Relaxed structures from a DFT study of the fcc Cu(111) / Zr-terminated CrB-type ZrSi(010) junction

They can include metastable forms and reference structures, such as a clean host or a free molecule. Learned potentials proposed many of the starting structures, and made any amorphous part.

The stack (Cu75Si30Zr30), relaxed in r2SCAN under constraints:
135
Lattice="7.5613 0 0 -3.7806 11.1145 0 0 0 35" pbc="T T F"
Cu 0 1.591 6.5
Cu 2.52 1.591 6.5
Cu 5.041 1.591 6.5
Cu -1.26 3.814 6.5
Cu 1.26 3.814 6.5
Cu 3.781 3.814 6.5
Cu 0 6.037 6.5
Cu 2.52 6.037 6.5
Cu 5.041 6.037 6.5
Cu -1.26 8.26 6.5
Cu 1.26 8.26 6.5
Cu 3.781 8.26 6.5
Cu -2.52 10.482 6.5
Cu 0 10.482 6.5
Cu 2.52 10.482 6.5
Cu 1.26 0.828 8.556
Cu 3.781 0.828 8.556
Cu 6.301 0.828 8.556
Cu 0 3.051 8.556
Cu 2.52 3.051 8.556
Cu 5.041 3.051 8.556
Cu -1.26 5.274 8.556
Cu 1.26 5.274 8.556
Cu 3.781 5.274 8.556
Cu -2.52 7.497 8.556
Cu 0 7.497 8.556
Cu 2.52 7.497 8.556
Cu -1.26 9.72 8.556
Cu 1.26 9.72 8.556
Cu 3.781 9.72 8.556
Cu 2.514 0.043 10.626
Cu 5.045 0.042 10.627
Cu -0.001 0.052 10.628
Cu 1.262 2.284 10.6
Cu 3.78 2.265 10.589
Cu 6.297 2.284 10.599
Cu -0.001 4.515 10.598
Cu 2.511 4.504 10.581
Cu 5.048 4.504 10.582
Cu -1.262 6.729 10.611
Cu 1.26 6.729 10.611
Cu 3.779 6.719 10.602
Cu -2.515 8.966 10.591
Cu -0.001 8.965 10.6
Cu 2.513 8.967 10.591
Cu -0.002 1.536 12.637
Cu 2.531 1.493 12.645
Cu 5.027 1.493 12.644
Cu -1.241 3.764 12.638
Cu 1.236 3.765 12.637
Cu 3.777 3.761 12.569
Cu -1.243 8.205 12.621
Cu 1.237 8.205 12.62
Cu 3.778 8.218 12.57
Cu 2.529 5.922 12.663
Cu 5.03 5.922 12.663
Cu -0.002 5.97 12.695
Cu -2.544 10.401 12.733
Cu -0.003 10.436 12.738
Cu 2.541 10.4 12.736
Cu 2.551 3.017 14.533
Cu 4.998 3.018 14.532
Cu 2.549 7.443 14.527
Cu 5 7.444 14.527
Cu 1.25 0.826 14.711
Cu 6.3 0.828 14.713
Cu -0.006 3.026 14.74
Cu -0.006 7.424 14.74
Cu -1.261 9.605 14.741
Cu 1.249 9.604 14.74
Cu -1.279 5.224 14.827
Cu 1.268 5.223 14.824
Cu 3.774 0.833 15.089
Cu 3.774 9.608 15.121
Cu 3.774 5.23 15.261
Zr 1.897 3.379 17.017
Zr 5.646 3.379 17.017
Zr -1.914 7.083 17.012
Zr 1.897 7.083 17.012
Zr -1.899 10.792 17.075
Zr 1.882 10.792 17.075
Si -0.009 5.23 17.477
Si -0.009 8.927 17.543
Si -0.009 1.539 17.557
Si 3.772 1.518 17.627
Si 3.772 8.948 17.627
Si 3.772 5.232 17.677
Si -0.009 3.39 19.198
Si 3.772 3.376 19.244
Si -0.009 7.076 19.193
Si 3.772 7.09 19.242
Si -0.009 10.784 19.24
Si 3.772 10.796 19.243
Zr 1.878 1.533 19.894
Zr 5.665 1.533 19.894
Zr 1.878 5.234 19.891
Zr 5.665 5.233 19.891
Zr -1.896 8.933 19.892
Zr 1.878 8.933 19.892
Zr -0.009 3.382 21.986
Zr 3.772 3.382 21.998
Zr -0.009 7.084 21.984
Zr 3.772 7.084 21.997
Zr -0.009 10.791 21.997
Zr 3.772 10.789 21.998
Si 1.88 1.529 22.656
Si 5.663 1.529 22.656
Si 1.879 5.233 22.654
Si 5.664 5.233 22.654
Si -1.898 8.937 22.656
Si 1.88 8.937 22.656
Si 1.881 3.381 24.233
Si 5.662 3.381 24.233
Si -1.899 7.085 24.233
Si 1.881 7.085 24.233
Si -1.899 10.79 24.233
Si 1.881 10.79 24.233
Zr -0.009 1.528 24.903
Zr 3.772 1.528 24.903
Zr -0.009 5.233 24.903
Zr 3.772 5.233 24.903
Zr -0.009 8.938 24.903
Zr 3.772 8.938 24.903
Zr 1.881 3.381 26.988
Zr 5.662 3.381 26.988
Zr -1.899 7.085 26.988
Zr 1.881 7.085 26.988
Zr -1.899 10.79 26.988
Zr 1.881 10.79 26.988
Si -0.009 1.528 27.658
Si 3.772 1.528 27.658
Si -0.009 5.233 27.658
Si 3.772 5.233 27.658
Si -0.009 8.938 27.658
Si 3.772 8.938 27.658

The stack (Cu75Si30Zr30), relaxed in r2SCAN under constraints:
135
Lattice="7.5613 0 0 -3.7806 11.1145 0 0 0 35" pbc="T T F"
Cu 0 1.591 6.5
Cu 2.52 1.591 6.5
Cu 5.041 1.591 6.5
Cu -1.26 3.814 6.5
Cu 1.26 3.814 6.5
Cu 3.781 3.814 6.5
Cu 0 6.037 6.5
Cu 2.52 6.037 6.5
Cu 5.041 6.037 6.5
Cu -1.26 8.26 6.5
Cu 1.26 8.26 6.5
Cu 3.781 8.26 6.5
Cu -2.52 10.482 6.5
Cu 0 10.482 6.5
Cu 2.52 10.482 6.5
Cu 1.26 0.828 8.556
Cu 3.781 0.828 8.556
Cu 6.301 0.828 8.556
Cu 0 3.051 8.556
Cu 2.52 3.051 8.556
Cu 5.041 3.051 8.556
Cu -1.26 5.274 8.556
Cu 1.26 5.274 8.556
Cu 3.781 5.274 8.556
Cu -2.52 7.497 8.556
Cu 0 7.497 8.556
Cu 2.52 7.497 8.556
Cu -1.26 9.72 8.556
Cu 1.26 9.72 8.556
Cu 3.781 9.72 8.556
Cu 0.007 0.047 10.606
Cu 5.032 0.047 10.605
Cu 2.519 0.06 10.616
Cu 1.258 2.284 10.605
Cu 3.781 2.284 10.605
Cu 6.3 2.264 10.592
Cu 0.006 4.514 10.581
Cu 2.519 4.521 10.598
Cu 5.031 4.515 10.58
Cu -1.262 6.721 10.618
Cu 1.257 6.719 10.621
Cu 3.782 6.718 10.621
Cu -2.527 8.962 10.596
Cu 0.004 8.962 10.596
Cu 2.519 8.95 10.594
Cu -1.264 3.764 12.549
Cu 1.278 3.768 12.621
Cu 3.756 3.768 12.621
Cu -1.263 8.217 12.602
Cu 1.275 8.182 12.629
Cu 3.761 8.181 12.628
Cu -0.008 1.48 12.652
Cu 2.518 1.528 12.668
Cu 5.049 1.481 12.651
Cu -0.017 5.932 12.701
Cu 5.055 5.933 12.702
Cu 2.516 5.979 12.737
Cu -2.499 10.422 12.697
Cu -0.025 10.421 12.695
Cu 2.517 10.432 12.651
Cu -0.049 3.015 14.502
Cu 5.075 3.015 14.506
Cu -2.506 7.46 14.606
Cu -0.028 7.461 14.601
Cu 1.277 9.641 14.629
Cu 3.752 9.64 14.625
Cu 2.512 3.007 14.705
Cu 1.244 0.822 14.8
Cu 3.784 0.82 14.788
Cu 1.245 5.177 14.818
Cu 3.783 5.177 14.809
Cu 2.513 7.444 14.865
Cu -1.269 9.658 14.895
Cu 6.292 0.833 15.226
Cu -1.269 5.181 15.239
Zr 0.591 3.014 16.999
Zr 4.408 3.014 16.999
Zr 0.599 6.721 17.051
Zr 4.401 6.719 17.051
Zr -3.184 10.432 17.059
Zr 0.621 10.434 17.059
Si 2.499 1.169 17.501
Si 2.499 4.863 17.489
Si -1.281 8.59 17.597
Si 2.499 8.562 17.6
Si 6.281 1.162 17.667
Si -1.281 4.873 17.668
Si 2.499 3.019 19.183
Si 6.28 3.018 19.244
Si 2.499 6.71 19.22
Si -1.281 10.438 19.225
Si -1.281 6.728 19.25
Si 2.499 10.424 19.253
Zr 0.613 1.171 19.895
Zr 4.385 1.171 19.895
Zr 0.613 4.866 19.893
Zr 4.386 4.866 19.894
Zr 0.61 8.575 19.896
Zr 4.389 8.574 19.896
Zr 2.499 3.018 21.984
Zr 6.28 3.018 21.998
Zr -1.281 6.721 22.002
Zr 2.5 6.722 21.994
Zr -1.281 10.428 21.995
Zr 2.5 10.429 22.003
Si 0.611 1.167 22.658
Si 4.388 1.167 22.658
Si 0.611 4.87 22.657
Si 4.388 4.87 22.657
Si 0.609 8.575 22.659
Si 4.39 8.575 22.659
Si 0.609 3.018 24.236
Si 4.39 3.018 24.236
Si 0.609 6.723 24.236
Si 4.39 6.723 24.236
Si -3.172 10.428 24.236
Si 0.609 10.428 24.236
Zr 2.499 1.166 24.905
Zr 6.28 1.166 24.905
Zr -1.281 4.87 24.905
Zr 2.499 4.87 24.905
Zr -1.281 8.575 24.905
Zr 2.499 8.575 24.905
Zr 0.609 3.018 26.991
Zr 4.39 3.018 26.991
Zr 0.609 6.723 26.991
Zr 4.39 6.723 26.991
Zr -3.172 10.428 26.991
Zr 0.609 10.428 26.991
Si 2.499 1.166 27.66
Si 6.28 1.166 27.66
Si -1.281 4.87 27.66
Si 2.499 4.87 27.66
Si -1.281 8.575 27.66
Si 2.499 8.575 27.66

The stack (Cu75Si30Zr30), relaxed in r2SCAN under constraints:
135
Lattice="7.5613 0 0 -3.7806 11.1145 0 0 0 35" pbc="T T F"
Cu 0 1.591 6.5
Cu 2.52 1.591 6.5
Cu 5.041 1.591 6.5
Cu -1.26 3.814 6.5
Cu 1.26 3.814 6.5
Cu 3.781 3.814 6.5
Cu 0 6.037 6.5
Cu 2.52 6.037 6.5
Cu 5.041 6.037 6.5
Cu -1.26 8.26 6.5
Cu 1.26 8.26 6.5
Cu 3.781 8.26 6.5
Cu -2.52 10.482 6.5
Cu 0 10.482 6.5
Cu 2.52 10.482 6.5
Cu 1.26 0.828 8.556
Cu 3.781 0.828 8.556
Cu 6.301 0.828 8.556
Cu 0 3.051 8.556
Cu 2.52 3.051 8.556
Cu 5.041 3.051 8.556
Cu -1.26 5.274 8.556
Cu 1.26 5.274 8.556
Cu 3.781 5.274 8.556
Cu -2.52 7.497 8.556
Cu 0 7.497 8.556
Cu 2.52 7.497 8.556
Cu -1.26 9.72 8.556
Cu 1.26 9.72 8.556
Cu 3.781 9.72 8.556
Cu 0.009 0.057 10.581
Cu 2.521 0.069 10.599
Cu 5.033 0.058 10.583
Cu 1.262 2.283 10.609
Cu 3.783 2.282 10.611
Cu 6.301 2.274 10.602
Cu 0.007 4.519 10.591
Cu 2.52 4.519 10.601
Cu 5.035 4.52 10.591
Cu -1.26 6.721 10.625
Cu 1.256 6.713 10.624
Cu 3.787 6.711 10.624
Cu 2.521 8.934 10.589
Cu -2.522 8.954 10.598
Cu 0.005 8.954 10.601
Cu -1.261 3.772 12.573
Cu 1.28 3.754 12.622
Cu 3.76 3.756 12.62
Cu -1.258 8.204 12.634
Cu 1.277 8.161 12.646
Cu 3.773 8.16 12.642
Cu -2.498 10.43 12.64
Cu -0.021 10.433 12.64
Cu 2.523 10.429 12.571
Cu -0.005 1.479 12.654
Cu 2.523 1.523 12.697
Cu 5.054 1.475 12.665
Cu -0.02 5.954 12.725
Cu 2.521 5.99 12.732
Cu 5.066 5.953 12.731
Cu -0.041 2.991 14.529
Cu 5.069 2.995 14.529
Cu 1.294 9.683 14.533
Cu 3.74 9.676 14.535
Cu 2.516 2.978 14.744
Cu 1.261 5.157 14.731
Cu 3.773 5.158 14.73
Cu -2.517 7.49 14.71
Cu -0.006 7.487 14.704
Cu -1.263 9.688 14.74
Cu 1.235 0.772 14.816
Cu 3.787 0.773 14.826
Cu -1.263 5.164 15.107
Cu 2.518 7.488 15.077
Cu 6.293 0.778 15.278
Zr 0.613 2.625 17.017
Zr 4.421 2.627 17.018
Zr -3.169 10.04 17.021
Zr 0.64 10.039 17.022
Zr 0.626 6.337 17.075
Zr 4.406 6.336 17.075
Si 2.518 0.775 17.492
Si -1.264 4.492 17.621
Si 2.516 4.471 17.56
Si -1.265 8.197 17.567
Si 2.517 8.178 17.622
Si 6.297 0.777 17.688
Si 2.517 2.62 19.203
Si 6.297 2.636 19.247
Si -1.264 6.337 19.246
Si 2.517 6.331 19.244
Si -1.264 10.049 19.207
Si 2.516 10.034 19.249
Zr 0.628 0.778 19.898
Zr 4.405 0.778 19.898
Zr 0.63 4.478 19.897
Zr 4.402 4.477 19.898
Zr 0.622 8.191 19.899
Zr 4.41 8.191 19.899
Zr 2.517 2.629 21.991
Zr 6.297 2.629 22.002
Zr -1.264 6.334 22.003
Zr 2.517 6.335 22.002
Zr -1.264 10.04 21.992
Zr 2.517 10.041 22.003
Si 0.629 0.777 22.66
Si 4.405 0.777 22.66
Si 0.628 4.481 22.66
Si 4.406 4.481 22.661
Si 0.625 8.188 22.661
Si 4.408 8.188 22.661
Si 0.626 2.63 24.239
Si 4.407 2.63 24.239
Si 0.626 6.334 24.239
Si 4.407 6.334 24.239
Si -3.154 10.039 24.239
Si 0.626 10.039 24.239
Zr 2.517 0.777 24.908
Zr 6.297 0.777 24.908
Zr -1.264 4.482 24.908
Zr 2.517 4.482 24.908
Zr -1.264 8.187 24.908
Zr 2.517 8.187 24.908
Zr 0.626 2.63 26.994
Zr 4.407 2.63 26.994
Zr 0.626 6.334 26.994
Zr 4.407 6.334 26.994
Zr -3.154 10.039 26.994
Zr 0.626 10.039 26.994
Si 2.517 0.777 27.663
Si 6.297 0.777 27.663
Si -1.264 4.482 27.663
Si 2.517 4.482 27.663
Si -1.264 8.187 27.663
Si 2.517 8.187 27.663

The stack (Cu74Si30Zr30), relaxed in r2SCAN under constraints:
134
Lattice="7.5613 0 0 -3.7806 11.1145 0 0 0 35" pbc="T T F"
Cu 0 1.591 6.5
Cu 2.52 1.591 6.5
Cu 5.041 1.591 6.5
Cu -1.26 3.814 6.5
Cu 1.26 3.814 6.5
Cu 3.781 3.814 6.5
Cu 0 6.037 6.5
Cu 2.52 6.037 6.5
Cu 5.041 6.037 6.5
Cu -1.26 8.26 6.5
Cu 1.26 8.26 6.5
Cu 3.781 8.26 6.5
Cu -2.52 10.482 6.5
Cu 0 10.482 6.5
Cu 2.52 10.482 6.5
Cu 1.26 0.828 8.556
Cu 3.781 0.828 8.556
Cu 6.301 0.828 8.556
Cu 0 3.051 8.556
Cu 2.52 3.051 8.556
Cu 5.041 3.051 8.556
Cu -1.26 5.274 8.556
Cu 1.26 5.274 8.556
Cu 3.781 5.274 8.556
Cu -2.52 7.497 8.556
Cu 0 7.497 8.556
Cu 2.52 7.497 8.556
Cu -1.26 9.72 8.556
Cu 1.26 9.72 8.556
Cu 3.781 9.72 8.556
Cu -0.004 0.048 10.604
Cu 2.52 0.034 10.601
Cu 5.042 0.048 10.603
Cu 1.27 2.304 10.58
Cu 3.768 2.305 10.58
Cu 6.299 2.292 10.573
Cu -0.005 4.507 10.593
Cu 2.519 4.537 10.633
Cu 5.043 4.507 10.593
Cu -1.261 6.72 10.595
Cu 1.278 6.731 10.636
Cu 3.76 6.731 10.636
Cu -2.524 8.945 10.608
Cu 0.002 8.944 10.609
Cu 2.519 8.955 10.597
Cu 0.025 1.541 12.566
Cu 2.518 1.479 12.584
Cu 5.011 1.54 12.566
Cu -1.262 3.738 12.65
Cu 1.244 3.797 12.649
Cu 3.791 3.796 12.648
Cu 0.024 5.955 12.636
Cu 5.012 5.954 12.635
Cu -1.263 8.155 12.628
Cu 1.288 8.215 12.667
Cu 3.749 8.215 12.664
Cu -2.542 10.387 12.688
Cu 0.017 10.387 12.69
Cu 2.519 10.374 12.691
Cu 2.519 6.022 12.916
Cu 6.296 0.823 14.497
Cu 2.515 2.915 14.498
Cu 0.129 7.399 14.595
Cu 4.898 7.399 14.593
Cu 1.231 0.764 14.688
Cu 3.8 0.765 14.692
Cu 0.024 2.95 14.693
Cu 5.004 2.95 14.691
Cu -1.266 5.253 14.653
Cu -1.267 9.546 14.671
Cu 1.234 9.623 14.937
Cu 3.794 9.623 14.938
Cu 1.216 5.188 14.984
Cu 3.814 5.187 14.988
Zr 2.511 7.392 16.625
Zr 6.291 0.003 16.943
Zr -1.271 7.382 16.861
Zr 2.51 3.661 16.954
Zr 6.29 3.71 16.955
Zr -1.271 11.073 16.95
Si 0.652 5.542 17.424
Si 4.368 5.542 17.427
Si 0.647 9.235 17.396
Si 4.372 9.235 17.398
Si 0.619 1.833 17.456
Si 4.4 1.832 17.458
Si 0.642 7.393 19.017
Si 4.378 7.394 19.018
Si 0.62 3.693 19.098
Si 4.4 3.693 19.099
Si -3.162 11.085 19.092
Si 0.62 11.084 19.092
Zr 2.51 5.548 19.724
Zr -1.271 5.561 19.735
Zr -1.27 9.221 19.731
Zr 2.51 9.236 19.718
Zr 2.51 1.826 19.755
Zr 6.291 1.837 19.754
Zr 0.62 3.69 21.848
Zr 4.4 3.69 21.848
Zr 0.619 7.391 21.82
Zr 4.401 7.392 21.821
Zr -3.161 11.093 21.846
Zr 0.62 11.092 21.846
Si 2.51 1.834 22.506
Si 6.291 1.834 22.506
Si -1.271 5.542 22.498
Si 2.51 5.542 22.496
Si -1.271 9.241 22.496
Si 2.51 9.241 22.494
Si 2.51 3.686 24.077
Si 6.291 3.686 24.077
Si -1.271 7.391 24.077
Si 2.51 7.391 24.077
Si -1.271 11.096 24.077
Si 2.51 11.096 24.077
Zr 0.62 1.834 24.747
Zr 4.4 1.834 24.747
Zr 0.62 5.539 24.747
Zr 4.4 5.539 24.747
Zr 0.62 9.244 24.747
Zr 4.4 9.244 24.747
Zr 2.51 3.686 26.832
Zr 6.291 3.686 26.832
Zr -1.271 7.391 26.832
Zr 2.51 7.391 26.832
Zr -1.271 11.096 26.832
Zr 2.51 11.096 26.832
Si 0.62 1.834 27.502
Si 4.4 1.834 27.502
Si 0.62 5.539 27.502
Si 4.4 5.539 27.502
Si 0.62 9.244 27.502
Si 4.4 9.244 27.502

The stack (Cu73Si30Zr30), relaxed in r2SCAN under constraints:
133
Lattice="7.5613 0 0 -3.7806 11.1145 0 0 0 35" pbc="T T F"
Cu 0 1.591 6.5
Cu 2.52 1.591 6.5
Cu 5.041 1.591 6.5
Cu -1.26 3.814 6.5
Cu 1.26 3.814 6.5
Cu 3.781 3.814 6.5
Cu 0 6.037 6.5
Cu 2.52 6.037 6.5
Cu 5.041 6.037 6.5
Cu -1.26 8.26 6.5
Cu 1.26 8.26 6.5
Cu 3.781 8.26 6.5
Cu -2.52 10.482 6.5
Cu 0 10.482 6.5
Cu 2.52 10.482 6.5
Cu 1.26 0.828 8.556
Cu 3.781 0.828 8.556
Cu 6.301 0.828 8.556
Cu 0 3.051 8.556
Cu 2.52 3.051 8.556
Cu 5.041 3.051 8.556
Cu -1.26 5.274 8.556
Cu 1.26 5.274 8.556
Cu 3.781 5.274 8.556
Cu -2.52 7.497 8.556
Cu 0 7.497 8.556
Cu 2.52 7.497 8.556
Cu -1.26 9.72 8.556
Cu 1.26 9.72 8.556
Cu 3.781 9.72 8.556
Cu 2.52 0.044 10.599
Cu 5.039 0.044 10.599
Cu 1.235 2.299 10.613
Cu 3.78 2.268 10.568
Cu 6.324 2.299 10.614
Cu -0.001 4.541 10.626
Cu 2.514 4.492 10.587
Cu 5.045 4.491 10.586
Cu -1.244 6.73 10.62
Cu 1.241 6.731 10.62
Cu 3.78 6.706 10.575
Cu -2.524 8.966 10.601
Cu -0.001 8.964 10.582
Cu 2.523 8.965 10.601
Cu -0.001 0.078 10.654
Cu 2.48 1.509 12.572
Cu 5.076 1.507 12.572
Cu 3.779 3.697 12.596
Cu 2.49 5.928 12.609
Cu 5.066 5.927 12.609
Cu 3.779 8.129 12.573
Cu -1.236 8.214 12.619
Cu 1.235 8.212 12.62
Cu -1.223 3.79 12.666
Cu 1.222 3.788 12.667
Cu -2.508 10.424 12.706
Cu -0.001 10.382 12.692
Cu 2.505 10.425 12.705
Cu -0.004 1.581 12.815
Cu -0.003 6.027 12.898
Cu 3.776 0.84 14.538
Cu -2.396 7.361 14.547
Cu 2.402 2.935 14.563
Cu 5.157 2.933 14.556
Cu 3.777 5.154 14.595
Cu 2.396 7.36 14.552
Cu 3.776 9.462 14.569
Cu 1.293 0.765 14.827
Cu 6.26 0.762 14.835
Cu -1.289 9.545 14.82
Cu 1.279 9.542 14.811
Cu -1.32 5.146 14.905
Cu 1.312 5.148 14.898
Zr 0.006 3.24 16.526
Zr 0.006 7.064 16.522
Zr 3.79 3.321 16.776
Zr 3.791 6.985 16.771
Zr 0.009 10.743 16.872
Zr 3.79 10.683 16.878
Si -1.859 8.854 17.249
Si 1.877 8.853 17.239
Si 1.877 1.454 17.255
Si 5.702 1.453 17.264
Si 1.843 5.152 17.278
Si 5.736 5.153 17.286
Si 1.869 3.306 18.881
Si 5.709 3.306 18.884
Si -1.853 7.004 18.88
Si 1.87 7.005 18.876
Si -1.881 10.711 18.959
Si 1.899 10.709 18.958
Zr 0.009 1.451 19.583
Zr 3.789 1.476 19.586
Zr 0.009 5.156 19.558
Zr 3.789 5.155 19.57
Zr 3.789 8.831 19.585
Zr 0.009 8.857 19.581
Zr 1.898 3.306 21.667
Zr 5.68 3.306 21.668
Zr -1.881 7.003 21.666
Zr 1.898 7.004 21.665
Zr -1.882 10.712 21.693
Zr 1.899 10.712 21.693
Si 0.009 1.452 22.34
Si 3.789 1.453 22.34
Si 0.009 5.155 22.334
Si 3.789 5.155 22.334
Si 0.009 8.857 22.339
Si 3.789 8.856 22.339
Si 0.008 3.302 23.917
Si 3.789 3.302 23.917
Si 0.008 7.007 23.917
Si 3.789 7.007 23.917
Si 0.008 10.712 23.917
Si 3.789 10.712 23.917
Zr 1.899 1.45 24.586
Zr 5.679 1.45 24.586
Zr 1.899 5.155 24.586
Zr 5.679 5.155 24.586
Zr -1.882 8.859 24.586
Zr 1.899 8.859 24.586
Zr 0.008 3.302 26.672
Zr 3.789 3.302 26.672
Zr 0.008 7.007 26.672
Zr 3.789 7.007 26.672
Zr 0.008 10.712 26.672
Zr 3.789 10.712 26.672
Si 1.899 1.45 27.341
Si 5.679 1.45 27.341
Si 1.899 5.155 27.341
Si 5.679 5.155 27.341
Si -1.882 8.859 27.341
Si 1.899 8.859 27.341

The stack (Cu74Si30Zr30), relaxed in r2SCAN under constraints:
134
Lattice="7.5613 0 0 -3.7806 11.1145 0 0 0 35" pbc="T T F"
Cu 0 1.591 6.5
Cu 2.52 1.591 6.5
Cu 5.041 1.591 6.5
Cu -1.26 3.814 6.5
Cu 1.26 3.814 6.5
Cu 3.781 3.814 6.5
Cu 0 6.037 6.5
Cu 2.52 6.037 6.5
Cu 5.041 6.037 6.5
Cu -1.26 8.26 6.5
Cu 1.26 8.26 6.5
Cu 3.781 8.26 6.5
Cu -2.52 10.482 6.5
Cu 0 10.482 6.5
Cu 2.52 10.482 6.5
Cu 1.26 0.828 8.556
Cu 3.781 0.828 8.556
Cu 6.301 0.828 8.556
Cu 0 3.051 8.556
Cu 2.52 3.051 8.556
Cu 5.041 3.051 8.556
Cu -1.26 5.274 8.556
Cu 1.26 5.274 8.556
Cu 3.781 5.274 8.556
Cu -2.52 7.497 8.556
Cu 0 7.497 8.556
Cu 2.52 7.497 8.556
Cu -1.26 9.72 8.556
Cu 1.26 9.72 8.556
Cu 3.781 9.72 8.556
Cu 0.02 0.021 10.602
Cu 2.502 0.028 10.61
Cu 5.043 0.044 10.577
Cu 1.257 2.292 10.594
Cu 3.766 2.282 10.557
Cu 6.302 2.286 10.564
Cu 0.004 4.547 10.58
Cu 2.508 4.544 10.576
Cu 5.036 4.526 10.576
Cu -1.258 6.725 10.606
Cu 3.778 6.725 10.599
Cu 0.026 8.941 10.612
Cu 2.506 8.933 10.622
Cu 1.258 6.751 10.711
Cu -2.512 8.967 10.652
Cu 5.018 1.524 12.545
Cu -0.017 1.44 12.569
Cu 2.512 1.451 12.592
Cu -1.242 3.79 12.565
Cu 1.252 3.834 12.597
Cu 3.745 3.762 12.562
Cu -1.187 8.166 12.613
Cu 3.771 8.152 12.615
Cu -0.006 10.416 12.625
Cu 2.527 10.409 12.622
Cu 2.535 5.948 12.748
Cu 5.043 6.005 12.671
Cu -0.01 5.951 12.775
Cu 1.296 8.182 13.062
Cu -2.518 10.324 13.125
Cu 1.216 2.36 14.395
Cu 6.274 2.347 14.474
Cu 3.763 2.351 14.549
Cu 5.046 0.118 14.614
Cu 5.002 4.499 14.553
Cu -2.434 7.645 14.62
Cu -0.446 9.257 14.684
Cu 3.121 9.272 14.659
Cu 2.514 4.439 14.891
Cu -0.094 4.419 15.049
Cu -0.039 6.949 14.988
Cu 2.772 6.945 14.957
Cu 2.553 0.358 15.068
Cu -0.057 0.394 15.181
Zr 5.181 5.868 16.805
Zr -2.415 9.559 16.758
Zr 1.396 9.566 16.792
Zr 5.182 2.134 16.879
Zr 1.386 2.197 16.931
Zr 1.379 5.817 16.976
Si -0.502 7.714 17.339
Si 3.273 7.699 17.329
Si 3.263 0.304 17.431
Si 3.308 4.003 17.409
Si 7.071 0.307 17.519
Si -0.527 4.002 17.492
Si 3.289 5.859 19.043
Si 3.28 9.541 19.018
Si -0.507 9.554 18.999
Si -0.507 2.152 19.098
Si 3.287 2.15 19.065
Si -0.512 5.866 19.061
Zr 1.391 0.288 19.719
Zr 5.167 0.282 19.724
Zr 1.394 4.005 19.74
Zr 5.166 4.007 19.734
Zr -2.393 7.711 19.683
Zr 1.387 7.711 19.695
Zr -0.504 2.146 21.832
Zr 3.28 2.146 21.824
Zr -0.505 5.855 21.816
Zr 3.28 5.855 21.813
Zr -0.503 9.557 21.798
Zr 3.278 9.557 21.801
Si 1.389 0.293 22.479
Si 5.168 0.292 22.48
Si 1.389 4.002 22.484
Si 5.168 4.002 22.484
Si -2.393 7.707 22.465
Si 1.388 7.706 22.469
Si 1.388 2.148 24.055
Si 5.168 2.148 24.055
Si 1.388 5.853 24.055
Si 5.168 5.853 24.055
Si -2.393 9.558 24.055
Si 1.388 9.558 24.055
Zr 3.278 0.296 24.725
Zr 7.059 0.296 24.725
Zr -0.503 4.001 24.725
Zr 3.278 4.001 24.725
Zr -0.503 7.706 24.725
Zr 3.278 7.706 24.725
Zr 1.388 2.148 26.81
Zr 5.168 2.148 26.81
Zr 1.388 5.853 26.81
Zr 5.168 5.853 26.81
Zr -2.393 9.558 26.81
Zr 1.388 9.558 26.81
Si 3.278 0.296 27.48
Si 7.059 0.296 27.48
Si -0.503 4.001 27.48
Si 3.278 4.001 27.48
Si -0.503 7.706 27.48
Si 3.278 7.706 27.48
